Relaxed structures: amorphous Ge5Te55Se40

A learned potential made each cell by melting and quenching, and DFT then relaxed it at 0 K.

A cell of the glass, with its volume free (5 Ge, 40 Se and 55 Te atoms), relaxed in r2SCAN+rVV10:
100
Lattice="14.9739 0 0 0 14.9739 0 0 0 14.9739" pbc="T T T"
Te 10.473 5.338 0.265
Se 0.365 8.738 0.268
Te 9.158 12.823 0.542
Te 3.168 2.139 0.637
Te 3.776 11.311 0.823
Te 13.146 5.896 0.88
Te 9.1 8.073 1.202
Se 1.85 12.948 1.23
Se 7.319 3.668 1.31
Te 2.773 8.698 1.354
Te 12.952 12.967 1.636
Te 7.066 10.178 1.709
Te 6.142 5.983 1.837
Se 0.076 2.211 1.922
Se 4.791 0.675 1.956
Te 12.684 3.379 2.423
Te 10.909 14.547 2.564
Te 12.395 8.153 2.701
Se 5.449 8.651 3.016
Se 2.054 5.569 3.055
Ge 8.466 3.811 3.348
Se 2.187 14.126 3.274
Se 10.495 4.984 3.434
Te 1.285 9.738 3.593
Ge 0.971 3.559 3.653
Te 4.487 5.195 3.928
Se 8.554 1.582 4.12
Se 14.534 7.933 4.102
Se 12.347 1.061 4.273
Te 11.022 10.357 4.544
Te 7.289 11.756 4.539
Se 0.343 13.477 4.718
Se 2.434 2.04 4.81
Se 13.969 4.196 4.888
Se 7.303 5.255 4.944
Te 4.594 10.899 5.033
Se 9.689 8.259 5.23
Ge 10.454 1.872 5.552
Se 12.852 10.704 6.327
Te 6.865 13.901 6.297
Te 0.35 0.519 6.369
Se 2.051 7.327 6.422
Se 5.395 2.246 6.519
Te 10.86 4.314 6.452
Se 1.835 11.131 6.475
Te 4.175 13.249 6.477
Te 11.573 13.046 6.83
Te 7.86 9.04 6.865
Te 3.036 3.338 7.044
Te 7.313 3.8 7.067
Se 0.128 4.06 7.103
Se 9.93 0.375 7.291
Se 13.28 7.378 7.574
Ge 0.419 6.306 7.798
Ge 2.387 9.23 7.827
Se 13.56 14.23 7.94
Te 5.338 6.718 8.211
Te 14.934 11.732 8.648
Se 11.811 3.349 8.654
Se 4.574 9.069 8.843
Te 8.586 7.822 9.223
Te 6.449 0.481 9.279
Te 3.865 14.492 9.536
Se 10.691 9.293 9.658
Se 0.887 9.43 9.687
Se 8.065 11.71 9.702
Te 10.129 1.741 9.777
Se 0.391 2.401 9.825
Te 3.676 5.04 9.858
Se 1.293 6.147 10.002
Te 12.523 7.614 10.056
Te 12.807 11.844 10.691
Te 6.592 3.966 10.8
Te 8.194 13.927 10.868
Te 0.53 0.097 10.953
Te 13.591 3.662 11.216
Te 3.15 10.868 11.244
Se 2.921 0.587 11.77
Te 6.88 10.321 11.865
Se 5.245 12.243 12.173
Te 9.603 2.937 12.448
Te 5.818 1.812 12.5
Te 10.907 5.764 12.467
Te 6.813 6.118 12.529
Te 4.263 7.26 12.541
Te 11.969 14.618 12.59
Te 1.38 12.423 12.748
Te 14.18 10.703 12.833
Te 0.603 7.539 12.963
Te 10.54 12.151 13.189
Se 11.74 8.279 13.304
Te 14.633 3.326 13.718
Te 1.822 5.142 13.652
Se 9.608 9.118 13.779
Se 11.205 1.704 14.034
Se 5.699 8.851 13.999
Se 4.797 3.489 14.212
Te 13.974 14.552 14.626
Se 7.773 14.798 14.644
Te 5.32 14.133 14.88

A cell of the glass, with its volume free (5 Ge, 40 Se and 55 Te atoms), relaxed in r2SCAN+rVV10:
100
Lattice="14.9709 0 0 0 14.9709 0 0 0 14.9709" pbc="T T T"
Se 13.343 0.615 0.057
Te 13.967 5.05 0.208
Se 4.727 2.882 0.268
Ge 2.954 4.379 0.384
Te 2.804 9.256 0.462
Ge 5.727 13.727 0.695
Te 11.654 3.571 0.813
Te 14.846 11.971 0.75
Se 0.865 3.256 0.868
Se 7.12 5.46 1.149
Te 6.842 11.418 1.206
Te 11.477 7.768 1.538
Te 8.61 2.28 1.723
Te 3.065 0.785 1.767
Te 9.97 14.693 1.994
Se 3.266 5.978 2.142
Te 7.841 7.497 2.408
Te 0.347 6.807 2.741
Te 4.083 10.902 2.677
Se 5.32 14.839 2.733
Se 11.31 11.748 2.787
Se 13.283 8.493 3.138
Se 1.482 14.186 3.14
Se 11.828 0.681 3.234
Te 11.254 5.095 3.382
Se 9.199 3.547 3.803
Te 5.499 8.393 3.792
Se 1.664 10.773 3.758
Se 14.392 2.445 3.91
Se 9.311 11.084 3.905
Se 5.426 3.291 4.058
Te 3.033 4.085 4.07
Te 7.914 13.282 4.154
Te 12.776 13.033 4.504
Te 1.729 8.382 4.597
Ge 0.868 0.757 4.838
Te 9.512 6.546 5.525
Se 7.086 9.221 5.537
Se 7.813 1.455 5.691
Te 11.569 9.24 5.902
Se 2.565 1.894 6.008
Te 12.86 2.76 5.964
Te 13.836 10.814 5.958
Te 5.984 11.849 6.057
Se 4.644 14.12 6.127
Te 6.394 3.952 6.4
Se 13.442 5.161 6.518
Se 14.778 14.402 6.475
Te 4.304 5.978 6.704
Te 1.05 5.285 6.983
Te 10.429 14.908 7
Ge 6.319 0.44 7.202
Te 9.726 10.777 7.31
Te 2.115 12.399 7.429
Te 3.911 10.249 7.611
Te 0.623 7.923 7.743
Te 9.842 2.577 7.884
Te 10.698 6.671 7.995
Se 5.156 2.306 8.178
Te 0.627 1.666 8.335
Te 12.412 14.016 8.686
Se 7.578 14.213 8.826
Se 0.427 11.286 9.036
Te 4.825 6.366 9.426
Se 11.611 3.089 9.653
Te 7.189 7.682 9.716
Te 8.911 5.499 9.78
Te 10.784 10.255 9.822
Te 1.591 3.901 9.865
Se 5.66 13.281 9.89
Te 3.936 0.178 9.988
Te 3.516 9.62 10.386
Te 0.994 7.565 10.554
Te 13.903 5.622 10.717
Te 14.571 0.676 10.804
Te 10.965 12.869 10.76
Se 1.878 11.522 10.92
Te 6.785 2.952 11.182
Se 12.137 7.43 11.408
Te 11.042 1.621 11.744
Te 1.268 2.342 12.242
Te 4.655 1.526 12.364
Se 7.764 10.162 12.426
Se 8.201 14.016 12.658
Te 9 3.163 12.833
Se 4.469 12.023 12.91
Se 2.89 5.493 13.256
Te 11.475 5.75 13.266
Te 9.332 11.893 13.482
Te 1.149 7.353 13.712
Se 7.424 6.048 13.801
Se 9.376 7.299 13.784
Te 13.994 10.122 13.839
Ge 5.916 10.444 13.931
Se 14.898 14.012 14.181
Se 11.25 14.882 14.337
Se 4.939 8.326 14.409
Se 7.303 0.164 14.557
Se 11.63 9.654 14.596
Se 3.588 13.484 14.659

A cell of the glass, with its volume free (5 Ge, 40 Se and 55 Te atoms), relaxed in r2SCAN+rVV10:
100
Lattice="15.0439 0 0 0 15.0439 0 0 0 15.0439" pbc="T T T"
Se 3.561 7.15 0.011
Se 10.821 0.439 0.448
Se 13.321 2.949 0.366
Se 11.395 6.807 0.47
Se 8.099 9.146 0.46
Te 13.726 12.573 0.463
Te 9.152 3.612 0.582
Se 7.674 13.063 0.647
Se 14.859 6.807 0.783
Se 4.97 1.299 0.864
Se 2.099 3.575 1.058
Te 1.345 13.387 1.128
Te 5.677 5.174 1.348
Te 10.407 9.863 1.403
Te 2.252 8.987 1.545
Te 4.684 10.272 2.125
Te 11.914 13.916 2.143
Te 4.437 14.039 2.099
Te 14.971 3.199 2.363
Te 13.425 10.186 2.368
Se 7.687 4.03 2.612
Te 1.085 11.326 3.281
Te 4.019 4.808 3.446
Te 6.483 8.074 3.446
Te 13.28 6.088 3.84
Te 3.394 0.948 3.875
Te 9.19 6.997 4.072
Te 9.925 9.911 4.273
Te 7.368 11.112 4.276
Te 3.785 11.917 4.287
Te 8.711 13.604 4.277
Te 1.262 6.682 4.44
Se 12.738 8.518 4.438
Se 10.52 1.189 4.637
Te 14.838 14.443 4.652
Se 1.438 3.086 5.001
Te 5.179 6.671 5.33
Se 6.909 2.754 5.526
Te 1.2 9.218 5.534
Te 9.433 3.283 5.683
Te 14.261 1.939 5.767
Te 2.445 14.406 5.883
Te 12.568 4.741 6.231
Te 12.673 13.075 6.193
Te 8.864 6.438 6.681
Se 5.889 13.795 6.726
Se 8.299 14.001 6.768
Te 1.546 5.372 6.899
Te 11.602 0.448 6.996
Te 4.603 9.842 7.1
Te 13.84 9.757 7.438
Te 9.062 9.544 7.454
Te 6.077 2.215 7.892
Se 11.77 6.437 8.074
Te 0.662 11.652 8.202
Te 10.373 12.008 8.236
Se 1.901 7.512 8.451
Te 4.908 12.257 8.511
Te 5.999 8.112 8.709
Se 12.764 3.018 9.227
Se 6.615 4.266 9.159
Se 12.223 10.608 9.43
Se 9.395 1.632 9.513
Se 12.989 14.309 9.515
Te 0.256 1.29 9.561
Se 2.064 3.181 9.732
Te 13.703 5.762 9.788
Se 1.939 14.269 9.799
Te 3.787 6.728 9.931
Te 10.282 8.589 10.002
Te 2.232 10.501 10.199
Se 8.807 3.72 10.257
Te 4.275 0.025 10.367
Se 14.54 8.123 10.655
Te 7.827 0.011 10.758
Se 8.449 6.712 10.757
Te 5.7 9.801 11.448
Te 13.202 2.599 11.69
Te 12.174 14.999 11.784
Ge 2.399 3.232 12.1
Te 12.472 7.845 12.103
Se 8.322 11.391 12.19
Se 1.298 11.738 12.262
Te 6.572 7.308 12.385
Se 1.322 5.294 12.626
Se 4.7 3.185 12.72
Se 4.695 14.162 12.704
Se 11.168 3.894 12.79
Se 10.335 12.487 13.027
Se 8.191 0.93 13.082
Se 1.655 1.285 13.244
Se 12.776 10.08 13.383
Ge 4.007 1.147 13.766
Te 0.273 9.976 13.781
Se 5.089 10.626 13.885
Te 13.074 5.216 14.177
Ge 9.239 14.168 14.269
Ge 7.355 11.112 14.362
Se 9.351 5.975 14.706
Ge 1.693 5.669 14.972

A cell of the glass, with its volume free (5 Ge, 40 Se and 55 Te atoms), relaxed in r2SCAN+rVV10:
100
Lattice="14.9169 0 0 0 14.9169 0 0 0 14.9169" pbc="T T T"
Te 14.378 13.08 0.165
Te 6.457 12.892 0.271
Se 0.938 3.989 0.458
Se 11.443 5.982 0.796
Se 1.159 14.802 0.822
Te 1.101 6.568 1.285
Te 3.83 9.943 1.297
Te 8.961 5.707 1.392
Se 7.092 1.708 1.544
Te 1.066 9.707 1.683
Te 5.494 5.156 1.791
Te 10.43 9.047 1.865
Te 12.38 13.639 2.097
Se 12.713 1.35 2.154
Se 8.804 11.017 2.174
Te 9.574 1.674 2.296
Se 6.189 14.641 2.448
Te 12.73 4.51 2.572
Se 12.599 10.047 2.826
Se 2.206 13.735 2.762
Te 3.656 0.883 3.043
Se 6.357 7.197 3.088
Te 0.975 2.562 3.452
Se 5.511 3.381 3.741
Te 4.164 8.415 3.805
Te 9.373 13.453 4.038
Se 2.056 4.833 4.094
Te 6.953 10.293 4.203
Te 1.21 9.742 4.535
Se 13.516 13.2 4.458
Te 10.93 4.797 4.631
Se 9.398 2.537 4.695
Ge 12.689 8.878 4.946
Se 14.601 7.534 4.962
Se 10.646 7.764 5.241
Se 3.991 4.343 5.305
Se 3.049 11.991 5.256
Te 13.188 0.421 5.704
Se 0.667 1.345 5.737
Te 9.303 11.061 5.695
Te 9.391 0.167 6.355
Te 6.609 5.949 6.503
Se 12.625 10.495 6.72
Te 5.809 9.993 6.914
Te 1.571 12.804 7.138
Se 2.667 7.627 7.296
Te 5.817 12.852 7.274
Te 5.953 1.364 7.384
Se 0.648 4.514 7.419
Te 9.109 5.177 7.387
Se 8.102 9.308 7.749
Te 14.886 10.135 7.885
Te 8.564 12.72 7.944
Te 10.863 7.235 7.999
Se 11.95 3.391 8.385
Te 3.355 1.106 8.536
Se 5.389 5.187 8.627
Ge 0.964 6.559 8.617
Se 11.62 12.968 8.665
Ge 14.252 3.335 8.986
Se 14.908 1.024 9.109
Ge 4.008 7.072 9.204
Se 14.07 7.92 9.227
Te 2.597 11.239 9.513
Te 7.4 2.057 9.593
Se 3.128 3.161 9.984
Se 11.02 14.847 9.965
Se 5.102 8.793 10.439
Te 11.595 10.913 10.393
Te 0.091 12.076 10.368
Ge 11.752 4.237 10.625
Se 2.267 6.252 10.62
Te 8.193 14.531 10.613
Se 10.745 6.354 10.717
Se 8.433 8.959 10.845
Se 14.126 4.347 11.13
Te 5.314 13.772 11.326
Se 8.697 11.199 11.514
Te 14.18 0.62 11.57
Se 10.74 2.481 11.868
Te 2.771 9.354 11.927
Te 5.879 5.894 11.978
Se 1.083 13.864 12.099
Te 2.782 1.964 12.332
Te 11.715 13.148 12.41
Te 6.244 11.297 12.637
Te 11.955 9.221 13.048
Te 6.6 3.463 13.122
Te 8.907 7.707 13.073
Te 14.821 9.492 13.078
Te 0.028 6.782 13.629
Se 3.114 11.213 13.622
Te 4.902 14.857 13.84
Te 9.139 3.977 13.975
Te 4.848 7.224 14.183
Se 11.327 11.355 14.312
Te 10.215 14.843 14.306
Te 12.163 1.87 14.427
Te 3.316 3.603 14.471
Te 7.022 8.985 14.681
